Relaxed structures: Sb(0001) on TaN-ended TaN(11−21) (ε-TaN structure)

The metal film is strained to fit the substrate, and the learned potential PET-MAD placed it. DFT then relaxed the substrate's upper half and the film's two nearest planes, with the rest of the film rigid.

The strained film alone (54 Sb atoms), relaxed in r2SCAN+rVV10:
54
Lattice="-1.6911 11.7721 0 -11.8929 0 0 0 0 32.0374" pbc="T T F"
Sb -10.953 2.107 17.012
Sb -7.01 2.113 17.023
Sb -3.042 2.105 17.029
Sb -8.897 6.041 17.019
Sb -4.933 6.036 17.026
Sb -0.964 6.031 17.028
Sb -10.793 9.955 17.024
Sb -6.81 9.964 17.025
Sb -2.838 9.95 17.031
Sb -8.977 3.48 18.565
Sb -5.02 3.463 18.568
Sb -1.033 3.462 18.557
Sb -10.869 7.398 18.568
Sb -6.907 7.4 18.564
Sb -2.938 7.388 18.568
Sb -12.755 11.328 18.57
Sb -8.79 11.314 18.557
Sb -4.816 11.314 18.569
Sb -9.057 1.275 21.081
Sb -5.093 1.275 21.081
Sb -1.129 1.275 21.081
Sb -10.942 5.199 21.081
Sb -6.978 5.199 21.081
Sb -3.014 5.199 21.081
Sb -12.827 9.123 21.081
Sb -8.863 9.123 21.081
Sb -4.899 9.123 21.081
Sb -11.007 2.583 22.591
Sb -7.043 2.583 22.591
Sb -3.078 2.583 22.591
Sb -8.928 6.507 22.591
Sb -4.964 6.507 22.591
Sb -0.999 6.507 22.591
Sb -10.813 10.431 22.591
Sb -6.849 10.431 22.591
Sb -2.884 10.431 22.591
Sb -8.993 3.891 24.862
Sb -5.028 3.891 24.862
Sb -1.064 3.891 24.862
Sb -10.878 7.815 24.862
Sb -6.913 7.815 24.862
Sb -2.949 7.815 24.862
Sb -12.763 11.739 24.862
Sb -8.799 11.739 24.862
Sb -4.834 11.739 24.862
Sb -9.057 1.275 26.372
Sb -5.093 1.275 26.372
Sb -1.129 1.275 26.372
Sb -10.942 5.199 26.372
Sb -6.978 5.199 26.372
Sb -3.014 5.199 26.372
Sb -12.827 9.123 26.372
Sb -8.863 9.123 26.372
Sb -4.899 9.123 26.372

The substrate's slab alone (60 N and 60 Ta atoms), relaxed in r2SCAN+rVV10:
120
Lattice="-1.6911 11.7721 0 -11.8929 0 0 0 0 32.0374" pbc="T T F"
N -7.675 2.735 5.5
N -1.729 2.735 5.5
N -8.521 8.621 5.5
N -2.575 8.621 5.5
N -10.632 1.68 6.33
N -4.685 1.68 6.33
Ta -7.715 4.463 6.257
Ta -1.768 4.463 6.257
N -11.477 7.566 6.33
N -5.531 7.566 6.33
Ta -8.56 10.348 6.257
Ta -2.614 10.348 6.257
N -8.225 0.062 6.574
N -2.278 0.062 6.574
N -9.07 5.948 6.574
N -3.124 5.948 6.574
Ta -6.685 1.657 6.729
Ta -0.738 1.657 6.729
Ta -7.53 7.543 6.729
Ta -1.584 7.543 6.729
Ta -11.1 5.702 6.825
Ta -5.154 5.702 6.825
Ta -11.946 11.588 6.825
Ta -6 11.588 6.825
Ta -9.653 2.652 7.735
Ta -3.707 2.652 7.735
Ta -10.499 8.538 7.735
Ta -4.552 8.538 7.735
N -6.835 5.81 8.11
N -0.888 5.81 8.11
N -7.68 11.696 8.11
N -1.734 11.696 8.11
N -7.876 1.968 8.535
N -1.929 1.968 8.535
N -10.509 4.321 8.486
N -4.562 4.321 8.486
N -8.721 7.854 8.535
N -2.775 7.854 8.535
N -11.354 10.207 8.486
N -5.408 10.207 8.486
Ta -6.625 3.783 8.735
Ta -0.678 3.783 8.735
Ta -8.889 5.747 8.731
Ta -2.943 5.747 8.731
Ta -7.47 9.669 8.735
Ta -1.524 9.669 8.735
Ta -9.735 11.633 8.731
Ta -3.788 11.633 8.731
Ta -11.047 0.976 9.685
Ta -5.101 0.976 9.685
Ta -11.893 6.862 9.685
Ta -5.946 6.862 9.685
N -8.257 4.202 10.105
N -2.31 4.202 10.105
N -9.102 10.088 10.105
N -3.156 10.088 10.105
N -9.279 0.349 10.457
N -3.333 0.349 10.457
N -11.909 2.622 10.471
N -5.963 2.622 10.471
N -10.125 6.235 10.457
N -4.178 6.235 10.457
N -12.755 8.508 10.471
N -6.808 8.508 10.471
Ta -8.076 2.13 10.663
Ta -2.13 2.13 10.663
Ta -10.316 4.08 10.658
Ta -4.37 4.08 10.658
Ta -8.922 8.016 10.663
Ta -2.975 8.016 10.663
Ta -11.161 9.966 10.658
Ta -5.215 9.966 10.658
Ta -7.366 5.214 11.635
Ta -1.42 5.214 11.635
Ta -8.212 11.1 11.635
Ta -2.266 11.1 11.635
N -9.634 2.595 12.105
N -3.687 2.595 12.105
N -10.479 8.482 12.105
N -4.533 8.482 12.105
N -7.403 1.013 12.363
N -1.456 1.013 12.363
N -11.52 4.581 12.362
N -5.573 4.581 12.362
N -8.248 6.899 12.363
N -2.302 6.899 12.363
N -12.365 10.467 12.362
N -6.419 10.467 12.362
Ta -9.498 0.5 12.614
Ta -3.552 0.5 12.614
Ta -11.731 2.434 12.616
Ta -5.785 2.434 12.616
Ta -10.344 6.386 12.614
Ta -4.397 6.386 12.614
Ta -12.577 8.32 12.616
Ta -6.63 8.32 12.616
Ta -8.712 3.662 13.612
Ta -2.765 3.662 13.612
Ta -9.557 9.547 13.612
Ta -3.611 9.547 13.612
N -11.126 0.878 13.938
N -5.179 0.878 13.938
N -11.971 6.764 13.938
N -6.025 6.765 13.938
Ta -7.2 0.768 14.376
Ta -1.253 0.768 14.376
N -6.958 2.94 14.39
N -1.012 2.94 14.39
Ta -11.793 4.75 14.375
Ta -5.846 4.75 14.375
N -9.678 5.297 14.387
N -3.732 5.297 14.387
Ta -8.045 6.654 14.376
Ta -2.099 6.654 14.376
N -7.804 8.826 14.39
N -1.857 8.826 14.39
Ta -12.638 10.636 14.375
Ta -6.692 10.636 14.375
N -10.524 11.183 14.387
N -4.578 11.183 14.387

The strained film alone (54 Sb atoms), relaxed in r2SCAN+rVV10:
54
Lattice="-1.6911 11.7721 0 -11.8929 0 0 0 0 32.0374" pbc="T T F"
Sb -10.101 1.415 16.291
Sb -6.136 1.415 16.291
Sb -2.172 1.415 16.291
Sb -11.986 5.339 16.291
Sb -8.022 5.339 16.291
Sb -4.057 5.339 16.291
Sb -9.907 9.263 16.291
Sb -5.942 9.263 16.291
Sb -1.978 9.263 16.291
Sb -12.071 2.798 17.838
Sb -8.106 2.798 17.838
Sb -4.142 2.798 17.838
Sb -9.992 6.722 17.838
Sb -6.027 6.722 17.838
Sb -2.063 6.722 17.838
Sb -11.877 10.646 17.838
Sb -7.912 10.646 17.838
Sb -3.948 10.646 17.838
Sb -8.194 0.482 20.38
Sb -4.23 0.482 20.38
Sb -0.266 0.482 20.38
Sb -10.08 4.406 20.38
Sb -6.115 4.406 20.38
Sb -2.151 4.406 20.38
Sb -11.965 8.33 20.38
Sb -8 8.33 20.38
Sb -4.036 8.33 20.38
Sb -10.144 1.79 21.89
Sb -6.18 1.79 21.89
Sb -2.216 1.79 21.89
Sb -12.03 5.714 21.89
Sb -8.065 5.714 21.89
Sb -4.101 5.714 21.89
Sb -9.95 9.638 21.89
Sb -5.986 9.638 21.89
Sb -2.022 9.638 21.89
Sb -12.094 3.098 24.161
Sb -8.13 3.098 24.161
Sb -4.165 3.098 24.161
Sb -10.015 7.022 24.161
Sb -6.051 7.022 24.161
Sb -2.086 7.022 24.161
Sb -11.9 10.946 24.161
Sb -7.936 10.946 24.161
Sb -3.971 10.946 24.161
Sb -8.194 0.482 25.672
Sb -4.23 0.482 25.672
Sb -0.266 0.482 25.672
Sb -10.08 4.406 25.672
Sb -6.115 4.406 25.672
Sb -2.151 4.406 25.672
Sb -11.965 8.33 25.672
Sb -8 8.33 25.672
Sb -4.036 8.33 25.672
